Relaxed structures from a DFT study of interstitial Cl in amorphous In-Ga-Zn oxide (In:Ga:Zn = 10:1:1)

They can include metastable forms and reference structures, such as a clean host or a free molecule. Learned potentials proposed many of the starting structures, and made any amorphous part.

A periodic cell (ClGa6In60O105Zn6, charge -1), relaxed in r2SCAN:
178
Lattice="13.3122 0 0 0 13.3122 0 0 0 13.3122" pbc="T T T"
O 5.02 6.304 0.237
In 12.082 8.803 0.19
Zn 7.151 5.844 0.329
In 2.197 2.726 0.462
O 2.895 0.638 0.648
O 9.141 5.574 0.684
O 9.976 8.185 0.673
In 10.002 3.644 0.784
Zn 4.734 10.868 0.797
In 7.973 8.831 0.935
O 5.802 9.243 0.878
O 1.154 11.676 0.895
In 7.476 12.504 0.891
O 10.976 1.694 1.122
O 3.66 4.066 1.077
In 2.789 6.111 1.092
O 3.324 8.173 1.129
O 6.25 0.926 1.2
Zn 12.91 1.931 1.235
O 6.465 4.093 1.185
In 12.358 12.153 1.228
In 1.876 9.715 1.444
Ga 7.331 2.472 1.493
O 11.81 4.652 1.549
O 8.256 10.707 1.609
O 12.438 7.406 1.737
O 12.047 10.225 1.811
In 10.629 6.505 1.914
O 3.442 11.059 2.136
O 0.139 0.337 2.182
O 7.15 7.274 2.226
O 1.243 2.797 2.334
In 5.06 7.923 2.403
O 8.888 2.915 2.538
In 2.202 12.885 2.518
O 1.487 5.859 2.801
O 8.186 13.252 2.795
In 5.328 4.332 2.881
In 9.979 1.108 2.966
O 4.206 6.146 3.041
O 5.977 11.756 3.138
O 11.07 12.595 3.061
In 13.129 4.127 3.202
O 6.393 2.482 3.279
O 1.456 9.034 3.396
In 0.131 7.477 3.492
In 5.932 0.49 3.646
O 3.819 0.56 3.617
In 8.027 11.249 3.596
O 9.67 6.305 3.726
Ga 7.854 6.516 3.734
In 11.351 10.46 3.753
O 11.826 2.384 3.91
Ga 2.77 5.355 4.13
In 4.33 10.909 4.105
In 12.694 0.349 4.238
In 2.508 2.341 4.175
O 4.873 8.915 4.229
O 9.44 9.736 4.172
O 3.894 3.848 4.252
O 6.942 4.994 4.262
O 12.483 5.824 4.409
O 1.384 0.653 4.492
O 2.347 11.515 4.476
In 7.88 2.944 4.704
O 1.296 4.026 4.778
O 12.307 8.848 4.806
O 12.764 11.584 4.924
O 9.379 1.328 4.984
In 0.985 10.059 5.197
O 7.453 7.398 5.315
In 10.663 5.632 5.482
O 6.611 1.047 5.628
O 7.7 11.428 5.596
O 2.636 6.343 5.672
O 9.456 3.948 5.815
In 2.826 13.089 5.798
In 4.138 8.001 5.941
In 8.777 8.85 5.925
In 11.081 2.425 5.982
O 4.63 11.731 6.118
O 3.241 1.738 6.22
In 0.577 5.4 6.187
O 12.236 0.7 6.295
In 6.747 5.662 6.403
In 8.655 13.245 6.39
O 2.578 9.303 6.467
O 6.928 3.531 6.626
O 11.994 4.333 6.629
O 10.159 7.339 6.662
In 5.23 2.273 6.799
O 0.278 7.324 6.874
In 11.934 8.518 6.948
O 5.042 6.517 7.014
O 10.219 11.82 6.99
In 12.301 11.978 7.015
O 0.107 10.118 7.186
In 6.479 10.873 7.228
Zn 3.404 5.478 7.496
O 9.737 1.568 7.633
Zn 2.331 2.868 7.636
O 5.085 9.282 7.572
O 2.098 12.348 7.649
O 4.09 3.748 7.71
O 8.1 9.526 7.733
In 3.548 10.833 7.772
In 8.658 3.397 7.898
O 1.221 4.435 7.903
O 8.027 5.534 8.082
O 7.615 12.534 8.065
In 1.463 8.473 8.164
O 2.809 6.883 8.741
O 11.223 9.52 8.659
In 9.544 10.769 8.691
O 5.34 1.423 8.752
In 12.529 4.459 8.793
In 9.766 6.401 8.84
O 11.803 6.563 8.938
O 10.397 4.125 8.954
O 12.551 12.728 9.007
O 5.22 11.745 9.056
Ga 6.334 13.28 9.131
In 11.069 1.01 9.181
O 2.165 1.745 9.22
O 12.611 2.402 9.404
In 4.501 8.081 9.371
O 2.914 9.68 9.38
In 1.293 13.118 9.402
O 6.357 7.183 9.743
O 7.882 3.257 9.881
In 7.041 5.256 10.093
O 0.646 8.079 10.134
O 10.184 12.41 10.09
In 3.973 1.94 10.28
O 9.539 7.994 10.297
In 11.82 8.215 10.307
O 8.137 10.666 10.34
Cl 4.229 4.84 10.374
O 0.329 4.744 10.642
In 7.544 8.696 10.562
Ga 9.83 3.721 10.71
In 1.824 6.261 10.724
O 7.168 0.222 10.752
O 9.997 1.815 10.817
O 9.096 5.481 10.752
O 0.986 11.339 10.813
In 0.792 2.589 10.9
In 12.162 11.684 10.942
O 5.528 9.351 11.027
Ga 8.534 12.314 11.011
In 4.817 11.313 11.076
O 3.783 13.216 11.242
O 0.783 0.534 11.328
O 3.253 7.749 11.3
In 1.835 9.448 11.33
Zn 7.383 2.193 11.456
O 11.671 9.817 11.663
O 2.751 2.81 11.779
O 5.432 2.254 11.898
O 6.838 4.732 12.033
O 10.92 4.006 12.213
In 9.629 6.83 12.236
O 11.767 6.944 12.184
In 1.962 12.527 12.442
O 7.618 7.719 12.504
O 3.309 10.679 12.453
In 10.252 0.917 12.641
In 4.779 8.146 12.646
In 12.768 5.04 12.709
O 11.808 12.812 12.675
In 4.998 4.214 12.767
O 1.482 5.763 12.828
O 8.931 12.621 12.762
In 4.809 0.624 13.042
O 0.207 2.967 13.02
O 5.779 12.011 12.95
O 0.834 9.005 13.121
O 8.447 2.264 13.195

A periodic cell (ClGa6In60O105Zn6, charge -1), relaxed in HSE06:
178
Lattice="13.3122 0 0 0 13.3122 0 0 0 13.3122" pbc="T T T"
O 5.006 6.306 0.224
In 12.077 8.811 0.193
Zn 7.15 5.832 0.32
In 2.192 2.72 0.46
O 2.898 0.643 0.642
O 9.151 5.566 0.677
O 9.967 8.18 0.679
In 10.012 3.637 0.781
Zn 4.74 10.85 0.804
O 5.786 9.213 0.883
O 1.165 11.684 0.897
In 7.482 12.506 0.877
O 3.637 4.076 1.039
In 7.968 8.812 0.955
O 10.976 1.685 1.111
In 2.779 6.105 1.082
O 3.31 8.162 1.142
O 6.264 0.924 1.182
Zn 12.906 1.941 1.249
O 6.45 4.085 1.179
In 12.375 12.169 1.233
In 1.882 9.721 1.443
Ga 7.341 2.471 1.483
O 11.813 4.654 1.554
O 8.18 10.689 1.626
O 12.409 7.434 1.756
O 12.005 10.254 1.792
In 10.629 6.496 1.901
O 3.443 11.06 2.141
O 0.163 0.336 2.189
O 7.145 7.265 2.241
O 1.226 2.811 2.328
In 5.051 7.911 2.407
O 8.898 2.908 2.516
In 2.211 12.889 2.51
O 8.222 13.249 2.745
O 1.493 5.884 2.799
In 5.335 4.324 2.882
In 9.98 1.118 2.97
O 4.219 6.132 3.029
O 11.094 12.621 3.067
In 13.13 4.141 3.202
O 5.964 11.802 3.174
O 6.409 2.48 3.254
O 1.415 9.064 3.385
In 0.126 7.485 3.485
O 3.786 0.591 3.587
In 8.026 11.296 3.597
In 5.886 0.52 3.656
O 9.677 6.287 3.713
Ga 7.86 6.473 3.724
In 11.363 10.469 3.746
O 11.822 2.38 3.911
Ga 2.771 5.362 4.118
In 4.329 10.918 4.107
In 12.698 0.35 4.237
In 2.485 2.342 4.187
O 3.869 3.84 4.203
O 4.848 8.92 4.219
O 9.448 9.801 4.207
O 6.938 4.968 4.273
O 12.492 5.831 4.414
O 1.372 0.663 4.528
O 2.357 11.532 4.484
In 7.841 2.911 4.742
O 1.291 4.042 4.766
O 12.309 8.854 4.801
O 12.763 11.582 4.924
O 9.354 1.321 4.991
In 0.994 10.077 5.196
O 7.494 7.361 5.305
In 10.666 5.606 5.468
O 6.543 1.133 5.601
O 7.684 11.557 5.568
O 2.643 6.346 5.662
O 9.447 3.935 5.811
In 2.812 13.095 5.817
In 4.141 8.018 5.945
In 8.828 8.789 5.895
In 11.071 2.422 5.969
O 4.624 11.729 6.12
O 3.241 1.736 6.221
In 0.574 5.397 6.185
O 12.205 0.689 6.278
In 6.774 5.661 6.413
In 8.717 13.236 6.427
O 2.581 9.306 6.472
O 11.984 4.322 6.618
O 10.203 7.317 6.64
O 6.935 3.547 6.672
In 5.216 2.293 6.828
O 0.286 7.312 6.904
In 11.961 8.515 6.925
O 5.066 6.528 6.964
O 10.236 11.82 7.038
In 12.304 11.982 7.01
O 0.106 10.126 7.17
In 6.501 10.896 7.18
Zn 3.431 5.502 7.476
O 9.754 1.574 7.646
O 5.106 9.303 7.571
O 8.131 9.567 7.635
Zn 2.328 2.868 7.657
O 4.073 3.762 7.703
O 2.125 12.348 7.67
In 3.57 10.835 7.781
In 8.674 3.405 7.911
O 1.192 4.425 7.888
O 7.573 12.562 8.037
O 8.048 5.548 8.097
In 1.483 8.465 8.164
O 11.226 9.458 8.641
O 2.839 6.895 8.74
In 9.572 10.712 8.694
O 5.315 1.425 8.772
In 12.533 4.444 8.794
In 9.783 6.387 8.866
O 10.403 4.117 8.967
O 11.803 6.529 8.976
O 12.555 12.726 9.006
O 5.206 11.743 9.087
Ga 6.309 13.277 9.131
In 11.079 1.004 9.192
O 2.16 1.725 9.228
O 12.611 2.398 9.418
In 4.506 8.102 9.385
O 2.916 9.675 9.372
In 1.286 13.109 9.405
O 6.355 7.188 9.75
O 7.907 3.268 9.893
In 7.064 5.27 10.102
O 0.658 8.075 10.127
O 10.197 12.382 10.084
In 3.952 1.912 10.304
O 9.529 7.985 10.298
In 11.835 8.194 10.307
O 8.151 10.64 10.31
Cl 4.202 4.84 10.394
O 0.347 4.737 10.638
In 7.538 8.685 10.599
O 7.181 0.209 10.731
Ga 9.836 3.71 10.719
In 1.829 6.261 10.727
O 10.03 1.802 10.83
O 9.106 5.477 10.769
O 0.981 11.337 10.819
In 0.787 2.574 10.907
In 12.165 11.68 10.957
Ga 8.539 12.296 10.982
O 5.526 9.346 11.054
In 4.815 11.308 11.095
O 0.792 0.519 11.328
O 3.239 7.761 11.301
In 1.821 9.448 11.331
O 3.786 13.207 11.268
Zn 7.369 2.18 11.446
O 11.692 9.801 11.646
O 2.732 2.789 11.777
O 5.417 2.248 11.905
O 6.817 4.74 12.021
O 10.926 4.01 12.219
In 9.638 6.832 12.241
O 11.764 6.945 12.193
O 3.303 10.673 12.447
In 1.967 12.523 12.443
O 7.641 7.72 12.518
In 10.238 0.897 12.649
In 12.773 5.032 12.686
In 4.745 8.143 12.658
O 8.916 12.607 12.738
O 11.792 12.793 12.684
In 4.992 4.218 12.76
O 1.464 5.789 12.824
O 0.213 2.968 13.017
O 5.769 12.011 12.962
In 4.809 0.623 13.055
O 0.825 9.034 13.129
O 8.454 2.265 13.18
